Relaxed structures from a DFT study of these cases:
- MoF6 adsorbed on a full inhibitor layer of ethanol (bound by EtOH + OH* → C2H5O* + H2O; 3.4 per nm²) on amorphous SiO2 with 4.1 OH per nm²
- the reaction MoF6 → MoF5* + F* at a full inhibitor layer of ethanol (bound by EtOH + OH* → C2H5O* + H2O; 3.4 per nm²) on amorphous SiO2 with 4.1 OH per nm²
- the reaction [C2H5O]* + MoF6 → F* + [C2H5O]MoF5 at a full inhibitor layer of ethanol (bound by EtOH + OH* → C2H5O* + H2O; 3.4 per nm²) on amorphous SiO2 with 4.1 OH per nm²
- the reaction O-H* + MoF6 → O-MoF5* + HF at a full inhibitor layer of ethanol (bound by EtOH + OH* → C2H5O* + H2O; 3.4 per nm²) on amorphous SiO2 with 4.1 OH per nm²
- MoF6 adsorbed on a full inhibitor layer of ethanol (bound by EtOH + OH* → C2H5O* + H2O; 3.4 per nm²), less one molecule per cell, on amorphous SiO2 with 4.1 OH per nm²
- the reaction O-H* + MoF6 → O-MoF5* + HF at a full inhibitor layer of ethanol (bound by EtOH + OH* → C2H5O* + H2O; 3.4 per nm²), less one molecule per cell, on amorphous SiO2 with 4.1 OH per nm²
- the reaction MoF6 → MoF5* + F* at a full inhibitor layer of ethanol (bound by EtOH + OH* → C2H5O* + H2O; 3.4 per nm²), less one molecule per cell, on amorphous SiO2 with 4.1 OH per nm²
- the reaction [C2H5O]* + MoF6 → F* + [C2H5O]MoF5 at a full inhibitor layer of ethanol (bound by EtOH + OH* → C2H5O* + H2O; 3.4 per nm²), less one molecule per cell, on amorphous SiO2 with 4.1 OH per nm²

They can include metastable forms and reference structures, such as a clean host or a free molecule. Learned potentials proposed many of the starting structures, and made any amorphous part.

A slab (C10F5H31MoO60Si29), relaxed in r2SCAN+rVV10 with the first 34 atoms held:
136
Lattice="12.0481 0 0 -0.1842 12.0409 0 0 0 27.5" pbc="T T F"
H 6.495 8.504 6
H 1.397 2.37 6.221
H 5.891 4.253 6.189
H 11.44 11.547 6.235
O 0.269 11.591 6.618
O 0.771 2.226 6.933
O 8.161 3.645 7.092
H 10.633 4.226 7.212
Si 6.606 3.958 7.436
Si 6.571 8.685 7.449
Si 0.771 0.764 7.654
O 7.192 10.182 7.743
H 2.94 4.14 7.884
Si 9.444 3.98 8.027
O 5.941 2.668 8.148
O 7.549 7.546 8.092
O 5.076 8.57 8.086
O 2.237 0.405 8.21
O 6.488 5.182 8.481
O 9.145 0.083 8.704
O 11.695 0.874 8.784
O 9.067 5.368 8.81
O 3.884 10.753 8.875
O 9.703 2.679 8.951
Si 7.654 6.183 8.968
Si 7.948 10.878 9
Si 3.326 0.06 9.347
Si 10.2 1.178 9.301
Si 4.285 9.267 9.312
O 8.806 9.659 9.647
O 2.968 8.441 9.835
O 6.863 11.426 10.101
O 5.329 9.28 10.562
O 2.308 11.819 10.685
Si 3.011 4.297 9.325
O 3.028 5.893 9.443
O 4.47 1.164 9.659
Si 5.359 2.516 9.664
O 4.373 3.743 9.988
O 1.795 3.607 10.15
O 7.338 6.389 10.547
Si 2.85 7.017 10.556
O 6.519 2.638 10.801
O 10.319 1.084 10.905
O 1.389 6.787 11.222
Si 9.201 9.469 11.216
O 11.718 3.259 11.544
O 10.69 9.985 11.503
O 4.119 7.028 11.577
O 9.028 3.186 11.73
Si 1.284 3.319 11.662
O 8.996 7.953 11.721
Si 7.11 11.479 11.711
Si 10.428 2.362 11.907
Si 4.957 8.4 11.908
Si 7.592 2.468 12.004
Si 7.665 7.061 11.975
Si 1.986 0.289 12.13
O 7.88 0.882 12.107
O 8.205 10.379 12.086
O 1.949 1.929 12.217
O 0.299 11.824 12.346
O 6.394 7.953 12.474
O 1.656 4.598 12.629
Si 1.134 6.151 12.692
O 5.866 11.206 12.708
Si 11.378 10.629 12.816
O 3.963 9.245 12.862
O 7.964 6.021 13.198
O 11.66 6.209 13.256
O 2.717 11.61 13.264
O 10.654 1.862 13.413
O 0.195 9.399 13.42
O 7.144 2.905 13.504
O 1.921 7.207 13.662
O 10.31 11.305 13.845
H 5.186 5.975 13.884
Si 3.347 10.275 13.953
Si 5.927 11.312 14.348
Si 1.131 8.469 14.362
Si 10.2 0.744 14.496
H 0.047 3.7 14.639
O 6.111 0.829 14.738
Si 8.217 6.54 14.727
Si 7.275 1.944 14.825
Si 11.182 6.57 14.795
O 9.691 7.195 14.776
O 8.686 1.131 14.909
O 2.28 9.475 14.891
O 7.189 10.512 14.933
O 4.535 10.727 14.932
C 5.17 6.015 14.973
H 5.155 8.171 15.113
H 0.979 1.258 15.229
O 7.091 7.575 15.177
H 4.131 5.916 15.294
H 5.719 5.155 15.366
O 0.125 7.731 15.4
H 1.87 5.192 15.512
C 5.718 7.322 15.507
H 0.402 11.591 15.492
C 0 4.106 15.655
O 11.157 5.225 15.665
O 11.085 0.886 15.842
C 0.429 0.565 15.88
O 8.264 5.4 15.942
O 6.961 2.819 16.139
H 9.201 9.279 16.056
H 2.007 3.574 16.193
C 1.378 4.466 16.164
H 4.36 2.017 16.308
H 11.58 3.35 16.287
C 7.359 10.337 16.355
H 9.417 10.97 16.548
H 5.64 7.348 16.597
H 6.739 9.497 16.67
C 8.807 10.077 16.683
H 7.006 11.234 16.88
C 4.794 2.483 17.194
H 4.599 3.555 17.166
H 1.322 4.889 17.169
H 1.988 0.412 17.341
C 0.925 0.656 17.302
H 6.476 1.141 17.281
C 6.28 2.217 17.26
H 0.783 1.662 17.698
H 8.889 9.766 17.727
Mo 8.317 5.423 17.785
F 7.804 7.203 17.8
F 8.945 3.704 17.897
F 6.526 4.984 17.887
F 10.027 6.074 17.921
H 0.2 11.996 17.938
H 4.306 2.068 18.079
H 6.718 2.644 18.161
F 8.242 5.463 19.638

A slab (C10H32O60Si29), relaxed in r2SCAN+rVV10 with the first 34 atoms held:
131
Lattice="12.0481 0 0 -0.1842 12.0409 0 0 0 27.5" pbc="T T F"
H 6.495 8.504 6
H 1.397 2.37 6.221
H 5.891 4.253 6.189
H 11.44 11.547 6.235
O 0.269 11.591 6.618
O 0.771 2.226 6.933
O 8.161 3.645 7.092
H 10.633 4.226 7.212
Si 6.606 3.958 7.436
Si 6.571 8.685 7.449
Si 0.771 0.764 7.654
O 7.192 10.182 7.743
H 2.94 4.14 7.884
Si 9.444 3.98 8.027
O 5.941 2.668 8.148
O 7.549 7.546 8.092
O 5.076 8.57 8.086
O 2.237 0.405 8.21
O 6.488 5.182 8.481
O 9.145 0.083 8.704
O 11.695 0.874 8.784
O 9.067 5.368 8.81
O 3.884 10.753 8.875
O 9.703 2.679 8.951
Si 7.654 6.183 8.968
Si 7.948 10.878 9
Si 3.326 0.06 9.347
Si 10.2 1.178 9.301
Si 4.285 9.267 9.312
O 8.806 9.659 9.647
O 2.968 8.441 9.835
O 6.863 11.426 10.101
O 5.329 9.28 10.562
O 2.308 11.819 10.685
Si 3.013 4.297 9.328
O 3.001 5.892 9.467
O 4.465 1.167 9.66
Si 5.359 2.517 9.66
O 4.382 3.752 9.987
O 1.808 3.589 10.15
O 7.3 6.466 10.509
Si 2.845 7.024 10.575
O 6.535 2.63 10.774
O 10.341 1.097 10.904
Si 9.189 9.482 11.218
O 1.398 6.802 11.282
O 11.729 3.287 11.53
O 10.671 10.02 11.5
O 4.127 7.029 11.584
O 9.038 3.181 11.741
Si 1.294 3.312 11.662
O 9.015 7.967 11.732
Si 7.098 11.493 11.717
Si 10.449 2.377 11.906
Si 7.689 7.061 11.949
Si 4.982 8.388 11.915
Si 7.598 2.461 11.984
Si 2.003 0.285 12.137
O 7.921 0.88 12.072
O 8.162 10.356 12.097
O 1.954 1.923 12.221
O 0.321 11.812 12.367
O 6.413 7.923 12.516
O 1.687 4.582 12.637
Si 1.152 6.126 12.739
O 5.861 11.294 12.746
Si 11.387 10.626 12.813
O 4.008 9.234 12.888
O 8.041 5.885 12.977
O 2.752 11.604 13.258
O 10.747 1.857 13.394
O 11.692 6.13 13.352
O 0.192 9.373 13.391
O 7.066 2.876 13.456
O 1.915 7.185 13.729
O 10.32 11.282 13.861
H 5.712 5.711 14.036
Si 3.378 10.275 13.96
Si 1.123 8.478 14.367
Si 5.942 11.391 14.4
Si 10.258 0.754 14.463
Si 8.482 5.692 14.527
O 9.145 4.213 14.666
H 6.898 8.664 14.748
O 6.15 0.893 14.84
O 8.734 1.155 14.82
Si 7.345 1.996 14.817
Si 11.242 6.492 14.899
O 9.655 6.77 14.934
O 2.277 9.489 14.88
O 4.565 10.731 14.945
O 7.235 10.695 15.04
C 5.845 5.673 15.121
H 8.561 9.154 15.062
H 1.011 4.056 15.18
H 9.871 4.156 15.304
C 7.521 9.327 15.349
H 5.662 4.646 15.442
O 0.073 7.784 15.409
O 7.202 6.01 15.458
H 5.051 7.655 15.471
H 3.867 6.351 15.554
O 11.21 0.918 15.761
C 4.894 6.627 15.803
O 11.5 5.223 15.882
O 7.175 2.903 16.141
C 0.74 4.611 16.084
H 1.487 5.397 16.246
H 11.452 10.973 16.179
C 11.323 11.927 16.703
C 7.312 9.073 16.823
H 5.325 2.301 16.859
H 5.017 6.594 16.887
H 11.959 2.914 17.095
H 7.543 8.032 17.052
H 6.273 9.266 17.1
H 0.416 0.148 17.16
C 6.317 2.571 17.236
C 0.661 3.686 17.272
H 9.273 11.603 17.273
H 1.625 3.197 17.422
H 7.955 9.72 17.422
H 6.98 0.533 17.485
C 10.233 11.817 17.746
H 6.221 3.486 17.826
C 6.888 1.448 18.074
H 0.405 4.239 18.176
H 10.323 0.71 18.302
H 10.458 11.012 18.45
H 7.876 1.717 18.452
H 6.234 1.241 18.924

A slab (C10F6H32MoO60Si29), relaxed in r2SCAN+rVV10 with the first 34 atoms held:
138
Lattice="12.0481 0 0 -0.1842 12.0409 0 0 0 27.5" pbc="T T F"
H 6.495 8.504 6
H 1.397 2.37 6.221
H 5.891 4.253 6.189
H 11.44 11.547 6.235
O 0.269 11.591 6.618
O 0.771 2.226 6.933
O 8.161 3.645 7.092
H 10.633 4.226 7.212
Si 6.606 3.958 7.436
Si 6.571 8.685 7.449
Si 0.771 0.764 7.654
O 7.192 10.182 7.743
H 2.94 4.14 7.884
Si 9.444 3.98 8.027
O 5.941 2.668 8.148
O 7.549 7.546 8.092
O 5.076 8.57 8.086
O 2.237 0.405 8.21
O 6.488 5.182 8.481
O 9.145 0.083 8.704
O 11.695 0.874 8.784
O 9.067 5.368 8.81
O 3.884 10.753 8.875
O 9.703 2.679 8.951
Si 7.654 6.183 8.968
Si 7.948 10.878 9
Si 3.326 0.06 9.347
Si 10.2 1.178 9.301
Si 4.285 9.267 9.312
O 8.806 9.659 9.647
O 2.968 8.441 9.835
O 6.863 11.426 10.101
O 5.329 9.28 10.562
O 2.308 11.819 10.685
Si 2.967 4.303 9.352
Si 5.34 2.528 9.648
O 2.872 5.889 9.576
O 4.453 1.177 9.654
O 4.356 3.762 9.976
O 1.771 3.583 10.185
O 7.273 6.484 10.493
O 6.544 2.626 10.719
Si 2.822 7.063 10.653
O 10.385 1.123 10.903
Si 9.222 9.445 11.217
O 1.429 6.951 11.5
O 10.723 9.938 11.541
O 11.675 3.375 11.604
O 4.139 7.047 11.615
Si 1.245 3.365 11.704
O 9.012 7.924 11.736
Si 7.143 11.483 11.712
O 9.006 3.173 11.799
Si 10.431 2.385 11.931
Si 7.672 7.032 11.945
Si 5.011 8.403 11.915
O 7.967 0.877 12.022
Si 7.553 2.437 11.965
O 8.209 10.345 12.078
Si 2.045 0.301 12.151
O 1.829 1.928 12.233
O 6.431 7.927 12.525
O 0.486 11.596 12.539
O 1.685 4.647 12.671
O 4.049 9.299 12.836
O 5.951 11.285 12.78
O 7.923 5.772 12.91
Si 1.179 6.2 12.923
Si 11.382 10.531 12.904
O 3.026 11.838 13.162
O 10.761 1.813 13.394
O 6.855 2.797 13.369
O 11.731 6.103 13.565
O -0.026 9.225 13.654
Si 3.539 10.455 13.847
O 10.258 11.269 13.818
H 5.362 5.758 14
O 1.838 7.245 14.014
Si 6.077 11.403 14.438
Si 10.213 0.722 14.46
Si 8.185 5.389 14.462
Si 1.216 8.676 14.53
O 8.645 3.814 14.638
O 2.312 9.818 14.652
O 8.718 1.214 14.803
Si 7.337 2.111 14.818
H 6.857 8.663 14.75
O 6.233 0.888 14.872
H 0.513 2.632 14.898
O 9.517 6.191 14.928
O 4.689 10.73 14.932
H 9.538 3.657 15.006
Si 11.041 5.707 14.974
C 5.545 5.617 15.071
H 8.546 9.009 15.133
O 7.355 10.66 15.065
O 11.201 4.116 15.246
H 1.237 4.222 15.165
H 5.311 4.579 15.322
O 6.937 5.837 15.355
C 7.512 9.267 15.381
C 0.462 3.53 15.51
H 4.908 7.61 15.61
H 3.657 6.369 15.742
O 11.159 0.813 15.765
C 4.718 6.573 15.895
F 0.724 8.52 16.012
O 6.967 2.916 16.18
H 11.257 10.853 16.247
O 11.608 6.375 16.383
H 5.132 2.083 16.683
C 11.138 11.821 16.747
C 7.224 9.017 16.842
C 0.64 3.218 16.972
H 4.947 6.46 16.955
H 1.557 2.638 17.099
H 7.374 7.96 17.069
H 6.191 9.28 17.079
C 6.029 2.479 17.168
F 10.301 8.485 17.186
H 9.041 11.574 17.16
H 0.206 0.002 17.271
H 11.853 2.62 17.333
H 6.898 0.541 17.533
H 7.89 9.604 17.475
H 0.721 4.122 17.572
H 5.753 3.377 17.727
F 9.4 6.029 17.713
C 9.966 11.788 17.7
Mo 10.961 6.97 18.01
C 6.637 1.444 18.088
H 10.037 0.708 18.205
F 0.454 7.818 18.515
H 10.113 11.01 18.452
H 7.539 1.837 18.56
H 5.927 1.171 18.871
F 11.577 5.513 18.955
F 10.123 7.607 19.528

A slab (C10F6H32MoO60Si29), relaxed in r2SCAN+rVV10 with the first 34 atoms held:
138
Lattice="12.0481 0 0 -0.1842 12.0409 0 0 0 27.5" pbc="T T F"
H 6.495 8.504 6
H 1.397 2.37 6.221
H 5.891 4.253 6.189
H 11.44 11.547 6.235
O 0.269 11.591 6.618
O 0.771 2.226 6.933
O 8.161 3.645 7.092
H 10.633 4.226 7.212
Si 6.606 3.958 7.436
Si 6.571 8.685 7.449
Si 0.771 0.764 7.654
O 7.192 10.182 7.743
H 2.94 4.14 7.884
Si 9.444 3.98 8.027
O 5.941 2.668 8.148
O 7.549 7.546 8.092
O 5.076 8.57 8.086
O 2.237 0.405 8.21
O 6.488 5.182 8.481
O 9.145 0.083 8.704
O 11.695 0.874 8.784
O 9.067 5.368 8.81
O 3.884 10.753 8.875
O 9.703 2.679 8.951
Si 7.654 6.183 8.968
Si 7.948 10.878 9
Si 3.326 0.06 9.347
Si 10.2 1.178 9.301
Si 4.285 9.267 9.312
O 8.806 9.659 9.647
O 2.968 8.441 9.835
O 6.863 11.426 10.101
O 5.329 9.28 10.562
O 2.308 11.819 10.685
Si 2.967 4.303 9.352
Si 5.34 2.527 9.648
O 2.871 5.888 9.577
O 4.452 1.176 9.655
O 4.356 3.762 9.976
O 1.771 3.582 10.185
O 7.277 6.482 10.495
O 6.543 2.625 10.721
Si 2.824 7.063 10.653
O 10.387 1.125 10.903
Si 9.223 9.447 11.215
O 1.432 6.951 11.502
O 10.723 9.944 11.534
O 11.676 3.376 11.608
O 4.141 7.046 11.613
Si 1.247 3.364 11.705
O 9.017 7.926 11.735
Si 7.144 11.482 11.712
O 9.006 3.173 11.797
Si 10.431 2.386 11.931
Si 7.677 7.033 11.945
Si 5.013 8.402 11.914
O 7.971 0.875 12.02
Si 7.554 2.434 11.965
O 8.208 10.342 12.078
Si 2.046 0.302 12.151
O 1.831 1.928 12.234
O 6.434 7.927 12.524
O 0.487 11.598 12.541
O 1.688 4.646 12.673
O 4.051 9.297 12.836
O 5.952 11.288 12.783
O 7.937 5.78 12.916
Si 1.181 6.198 12.924
Si 11.382 10.532 12.898
O 3.027 11.837 13.162
O 10.759 1.813 13.395
O 6.856 2.789 13.371
O 11.732 6.097 13.565
O -0.027 9.223 13.643
Si 3.538 10.452 13.845
O 10.257 11.267 13.813
H 5.381 5.775 13.994
O 1.835 7.244 14.019
Si 6.075 11.398 14.442
Si 10.21 0.718 14.457
Si 8.198 5.391 14.467
Si 1.211 8.677 14.526
O 8.66 3.819 14.628
O 2.308 9.816 14.649
O 8.715 1.207 14.801
Si 7.334 2.101 14.818
H 6.849 8.657 14.752
O 6.229 0.882 14.884
H 0.515 2.624 14.893
O 9.528 6.194 14.945
O 4.686 10.724 14.932
H 9.552 3.657 14.997
Si 11.05 5.702 14.977
C 5.558 5.613 15.063
H 8.539 8.999 15.134
O 7.353 10.653 15.067
O 11.208 4.111 15.25
H 1.245 4.21 15.172
H 5.328 4.57 15.292
O 6.948 5.837 15.359
C 7.506 9.26 15.383
C 0.467 3.518 15.512
H 4.902 7.592 15.633
H 3.661 6.339 15.737
O 11.156 0.805 15.763
C 4.72 6.549 15.899
F 0.706 8.53 16.005
O 6.976 2.92 16.174
H 11.247 10.841 16.23
O 11.634 6.364 16.384
H 5.152 2.08 16.707
C 11.139 11.806 16.737
C 7.217 9.011 16.844
C 0.638 3.194 16.971
H 4.945 6.419 16.958
H 1.547 2.603 17.098
H 7.363 7.953 17.071
H 6.185 9.277 17.081
C 6.048 2.496 17.177
F 10.277 8.437 17.183
H 9.045 11.566 17.172
H 11.842 2.604 17.326
H 0.029 12.019 17.253
H 7.884 9.596 17.477
H 6.934 0.572 17.578
H 0.728 4.093 17.578
H 5.767 3.403 17.719
F 9.46 5.947 17.739
C 9.977 11.774 17.702
Mo 10.986 6.949 18.012
C 6.674 1.487 18.114
H 10.058 0.691 18.213
H 10.128 10.992 18.45
F 0.447 7.857 18.506
H 7.579 1.898 18.564
H 5.976 1.229 18.913
F 11.668 5.529 18.968
F 10.129 7.568 19.525

A slab (C10H32O60Si29), relaxed in r2SCAN+rVV10 with the first 34 atoms held:
131
Lattice="12.0481 0 0 -0.1842 12.0409 0 0 0 27.5" pbc="T T F"
H 6.495 8.504 6
H 1.397 2.37 6.221
H 5.891 4.253 6.189
H 11.44 11.547 6.235
O 0.269 11.591 6.618
O 0.771 2.226 6.933
O 8.161 3.645 7.092
H 10.633 4.226 7.212
Si 6.606 3.958 7.436
Si 6.571 8.685 7.449
Si 0.771 0.764 7.654
O 7.192 10.182 7.743
H 2.94 4.14 7.884
Si 9.444 3.98 8.027
O 5.941 2.668 8.148
O 7.549 7.546 8.092
O 5.076 8.57 8.086
O 2.237 0.405 8.21
O 6.488 5.182 8.481
O 9.145 0.083 8.704
O 11.695 0.874 8.784
O 9.067 5.368 8.81
O 3.884 10.753 8.875
O 9.703 2.679 8.951
Si 7.654 6.183 8.968
Si 7.948 10.878 9
Si 3.326 0.06 9.347
Si 10.2 1.178 9.301
Si 4.285 9.267 9.312
O 8.806 9.659 9.647
O 2.968 8.441 9.835
O 6.863 11.426 10.101
O 5.329 9.28 10.562
O 2.308 11.819 10.685
Si 3.009 4.294 9.33
O 3.004 5.89 9.46
O 4.467 1.166 9.66
Si 5.359 2.517 9.66
O 4.378 3.748 9.988
O 1.803 3.592 10.157
O 7.302 6.47 10.511
Si 2.852 7.021 10.57
O 6.538 2.632 10.77
O 10.335 1.088 10.904
Si 9.186 9.487 11.221
O 1.407 6.799 11.278
O 11.729 3.265 11.548
O 10.665 10.028 11.511
O 4.135 7.024 11.576
Si 1.294 3.308 11.672
O 9.011 7.973 11.738
Si 7.09 11.495 11.716
O 9.039 3.171 11.753
Si 10.446 2.358 11.92
Si 4.979 8.387 11.912
Si 7.593 2.461 11.986
Si 7.682 7.068 11.953
Si 2.007 0.285 12.137
O 7.912 0.88 12.079
O 8.157 10.362 12.098
O 1.965 1.921 12.225
O 0.321 11.819 12.365
O 6.41 7.934 12.521
O 1.682 4.579 12.643
Si 1.153 6.123 12.732
O 5.843 11.298 12.732
Si 11.39 10.632 12.819
O 3.993 9.228 12.877
O 8.023 5.898 12.989
O 11.673 6.152 13.299
O 2.746 11.599 13.264
O 10.733 1.825 13.406
O 0.204 9.381 13.386
O 7.042 2.875 13.453
O 1.905 7.18 13.732
O 10.344 11.283 13.892
Si 3.377 10.265 13.957
H 5.704 5.754 14.126
Si 1.121 8.478 14.366
Si 5.94 11.379 14.387
Si 10.22 0.745 14.497
Si 8.497 5.686 14.525
O 9.155 4.204 14.627
H 8.555 9.181 14.585
O 6.132 0.877 14.848
O 8.703 1.16 14.829
Si 7.312 1.994 14.812
Si 11.267 6.487 14.853
O 9.676 6.758 14.929
H 6.904 8.646 14.909
O 2.279 9.483 14.886
O 4.572 10.708 14.94
O 7.248 10.692 14.992
H 9.979 4.124 15.125
H 0.781 0.096 15.199
C 5.87 5.709 15.207
C 7.678 9.35 15.215
O 0.055 7.792 15.399
H 5.669 4.687 15.533
O 7.248 6.001 15.498
H 5.117 7.71 15.566
O 11.674 5.17 15.717
H 3.93 6.418 15.751
O 11.032 0.904 15.888
C 4.974 6.69 15.925
C 0.255 0.301 16.14
O 7.138 2.927 16.116
H 11.364 10.338 16.393
H 0.852 1.036 16.685
C 8.021 9.176 16.675
H 8.376 8.161 16.85
C -0.093 11.072 16.945
H 5.166 6.677 17
H 8.799 9.883 16.968
H 5.453 2.344 17.16
C 11.79 5.133 17.151
H 0.882 10.632 17.164
C 6.527 2.476 17.328
H 7.141 9.351 17.296
H 10.413 3.489 17.395
H 0.632 4.541 17.372
H 9.663 5.09 17.544
H -0.092 6.146 17.532
H 6.939 1.501 17.613
C 10.559 4.506 17.767
H 11.444 11.284 17.885
H 6.416 4.481 18.094
C 6.786 3.503 18.404
H 7.856 3.59 18.598
H 10.67 4.458 18.853
H 6.287 3.214 19.331

A slab (C10F6H32MoO60Si29), relaxed in r2SCAN+rVV10 with the first 34 atoms held:
138
Lattice="12.0481 0 0 -0.1842 12.0409 0 0 0 27.5" pbc="T T F"
H 6.495 8.504 6
H 1.397 2.37 6.221
H 5.891 4.253 6.189
H 11.44 11.547 6.235
O 0.269 11.591 6.618
O 0.771 2.226 6.933
O 8.161 3.645 7.092
H 10.633 4.226 7.212
Si 6.606 3.958 7.436
Si 6.571 8.685 7.449
Si 0.771 0.764 7.654
O 7.192 10.182 7.743
H 2.94 4.14 7.884
Si 9.444 3.98 8.027
O 5.941 2.668 8.148
O 7.549 7.546 8.092
O 5.076 8.57 8.086
O 2.237 0.405 8.21
O 6.488 5.182 8.481
O 9.145 0.083 8.704
O 11.695 0.874 8.784
O 9.067 5.368 8.81
O 3.884 10.753 8.875
O 9.703 2.679 8.951
Si 7.654 6.183 8.968
Si 7.948 10.878 9
Si 3.326 0.06 9.347
Si 10.2 1.178 9.301
Si 4.285 9.267 9.312
O 8.806 9.659 9.647
O 2.968 8.441 9.835
O 6.863 11.426 10.101
O 5.329 9.28 10.562
O 2.308 11.819 10.685
Si 3.011 4.299 9.332
O 2.996 5.894 9.47
O 4.465 1.168 9.661
Si 5.359 2.518 9.661
O 4.383 3.753 9.986
O 1.809 3.594 10.164
O 7.316 6.459 10.517
Si 2.848 7.025 10.583
O 6.538 2.626 10.776
O 10.345 1.101 10.903
Si 9.191 9.482 11.216
O 1.414 6.796 11.311
O 10.676 10.025 11.473
O 11.741 3.28 11.561
O 4.139 7.028 11.581
Si 1.308 3.318 11.681
O 9.019 7.969 11.737
Si 7.099 11.495 11.714
O 9.043 3.182 11.751
Si 10.453 2.375 11.911
Si 4.988 8.389 11.915
Si 7.602 2.459 11.985
Si 7.692 7.06 11.961
Si 2.012 0.292 12.136
O 7.934 0.878 12.073
O 8.164 10.359 12.094
O 1.976 1.928 12.232
O 0.321 11.837 12.363
O 6.42 7.933 12.515
O 1.708 4.577 12.661
O 5.851 11.313 12.73
Si 1.174 6.121 12.774
Si 11.411 10.619 12.779
O 4.009 9.235 12.883
O 8.03 5.9 13.013
O 0.26 9.382 13.307
O 2.765 11.612 13.252
O 10.731 1.819 13.393
O 11.71 6.119 13.375
O 7.067 2.862 13.46
O 1.93 7.19 13.758
O 10.328 11.245 13.837
Si 3.388 10.28 13.954
H 5.656 6.035 14.278
Si 1.138 8.506 14.35
Si 10.209 0.699 14.419
Si 5.948 11.38 14.386
Si 8.519 5.732 14.554
H 8.366 9.008 14.571
O 9.202 4.259 14.659
O 8.723 1.125 14.842
Si 7.333 1.981 14.816
O 6.148 0.875 14.854
Si 11.279 6.535 14.908
O 9.69 6.82 14.911
O 2.283 9.516 14.879
O 4.576 10.724 14.94
H 6.696 8.672 15.037
O 7.253 10.671 14.971
C 7.562 9.303 15.249
C 5.908 5.774 15.311
H 2.816 1.541 15.44
H 5.75 4.702 15.441
O 0.045 7.887 15.377
H 9.64 4.047 15.493
O 7.295 6.062 15.551
F 11.118 0.801 15.709
H 1.531 0.375 15.802
O 11.709 5.344 15.923
H 0.697 2.736 16.076
O 7.182 2.925 16.109
H 4.003 6.322 16.115
H 5.183 7.636 16.15
C 2.178 1.139 16.23
C 5.056 6.56 16.281
C 7.993 9.173 16.689
C 1.357 2.266 16.814
H 8.221 8.13 16.909
H 8.879 9.781 16.88
H 2.817 0.684 16.986
H 1.992 3.036 17.265
C -0.021 5.624 17.301
H 0.806 6.339 17.334
H 5.314 6.31 17.311
H 6.146 1.732 17.45
C 7.024 2.386 17.433
F 10.353 2.935 17.439
H 7.196 9.506 17.358
H 7.902 1.781 17.681
H 0.325 4.685 17.726
H 10.513 7.118 17.695
O 0.515 1.787 17.854
H 9.999 5.447 18.002
C 10.835 6.145 18.071
H 5.981 4.116 18.163
F 10.236 0.414 18.272
C 6.87 3.531 18.401
H 7.74 4.187 18.355
Mo 11.079 1.941 18.861
H 11.097 6.257 19.124
H 6.782 3.152 19.419
F 9.506 2.402 19.724
F 11.767 3.469 19.663
F 11.695 0.962 20.289

A slab (C8FH27O59Si29), relaxed in r2SCAN+rVV10 with the first 34 atoms held:
124
Lattice="12.0481 0 0 -0.1842 12.0409 0 0 0 27.5" pbc="T T F"
H 6.495 8.504 6
H 1.397 2.37 6.221
H 5.891 4.253 6.189
H 11.44 11.547 6.235
O 0.269 11.591 6.618
O 0.771 2.226 6.933
O 8.161 3.645 7.092
H 10.633 4.226 7.212
Si 6.606 3.958 7.436
Si 6.571 8.685 7.449
Si 0.771 0.764 7.654
O 7.192 10.182 7.743
H 2.94 4.14 7.884
Si 9.444 3.98 8.027
O 5.941 2.668 8.148
O 7.549 7.546 8.092
O 5.076 8.57 8.086
O 2.237 0.405 8.21
O 6.488 5.182 8.481
O 9.145 0.083 8.704
O 11.695 0.874 8.784
O 9.067 5.368 8.81
O 3.884 10.753 8.875
O 9.703 2.679 8.951
Si 7.654 6.183 8.968
Si 7.948 10.878 9
Si 3.326 0.06 9.347
Si 10.2 1.178 9.301
Si 4.285 9.267 9.312
O 8.806 9.659 9.647
O 2.968 8.441 9.835
O 6.863 11.426 10.101
O 5.329 9.28 10.562
O 2.308 11.819 10.685
Si 3.01 4.294 9.33
O 3.005 5.89 9.46
O 4.467 1.165 9.659
Si 5.358 2.516 9.659
O 4.379 3.748 9.988
O 1.804 3.591 10.156
O 7.303 6.467 10.511
Si 2.854 7.021 10.571
O 6.535 2.625 10.774
O 10.339 1.093 10.904
Si 9.188 9.483 11.22
O 1.412 6.798 11.282
O 10.667 10.025 11.513
O 11.731 3.273 11.551
O 4.14 7.023 11.574
O 9.035 3.175 11.747
Si 1.299 3.308 11.672
O 9.011 7.969 11.736
Si 7.092 11.492 11.715
Si 10.445 2.369 11.911
Si 4.98 8.389 11.912
Si 7.594 2.458 11.986
Si 7.681 7.066 11.954
Si 2.008 0.281 12.141
O 7.919 0.877 12.083
O 8.16 10.36 12.097
O 1.961 1.917 12.221
O 0.323 11.81 12.375
O 6.413 7.939 12.516
O 1.692 4.577 12.642
Si 1.165 6.121 12.738
O 5.845 11.297 12.729
Si 11.397 10.619 12.824
O 3.993 9.227 12.877
O 8.012 5.898 12.996
O 11.688 6.146 13.308
O 2.756 11.598 13.259
O 10.723 1.831 13.401
O 0.204 9.364 13.386
O 7.055 2.866 13.459
O 1.919 7.178 13.735
O 10.338 11.272 13.89
Si 3.377 10.264 13.959
H 5.682 5.981 14.199
Si 1.131 8.473 14.372
Si 5.941 11.366 14.385
Si 10.211 0.732 14.456
Si 8.512 5.693 14.526
H 8.43 9.067 14.531
O 9.194 4.22 14.622
O 6.143 0.861 14.849
Si 7.314 1.98 14.812
O 8.71 1.137 14.853
Si 11.274 6.493 14.858
O 9.686 6.778 14.905
O 2.281 9.484 14.885
O 4.575 10.7 14.939
H 6.773 8.644 14.973
O 7.248 10.667 14.983
H 10.023 4.167 15.117
C 5.891 5.746 15.246
C 7.609 9.304 15.212
H 5.697 4.684 15.403
O 0.073 7.786 15.41
O 7.281 5.995 15.523
O 11.655 5.175 15.736
F 11.077 0.883 15.769
H 3.98 6.362 15.972
H 5.185 7.652 15.999
O 7.128 2.937 16.09
C 5.033 6.584 16.162
C 8.036 9.14 16.65
H 8.321 8.104 16.831
H 8.887 9.788 16.869
C 11.85 5.16 17.161
H 5.253 6.362 17.208
H 7.216 9.4 17.323
C 7.069 2.468 17.438
H 0.351 4.243 17.377
H 0.43 6.01 17.442
H 6.466 1.555 17.488
H 9.895 4.356 17.598
H 9.989 6.12 17.705
H 8.082 2.22 17.771
C 10.53 5.192 17.9
H 5.443 3.761 17.99
H 7.048 4.476 18.194
C 6.47 3.556 18.296
H 10.703 5.119 18.975
H 6.466 3.255 19.345
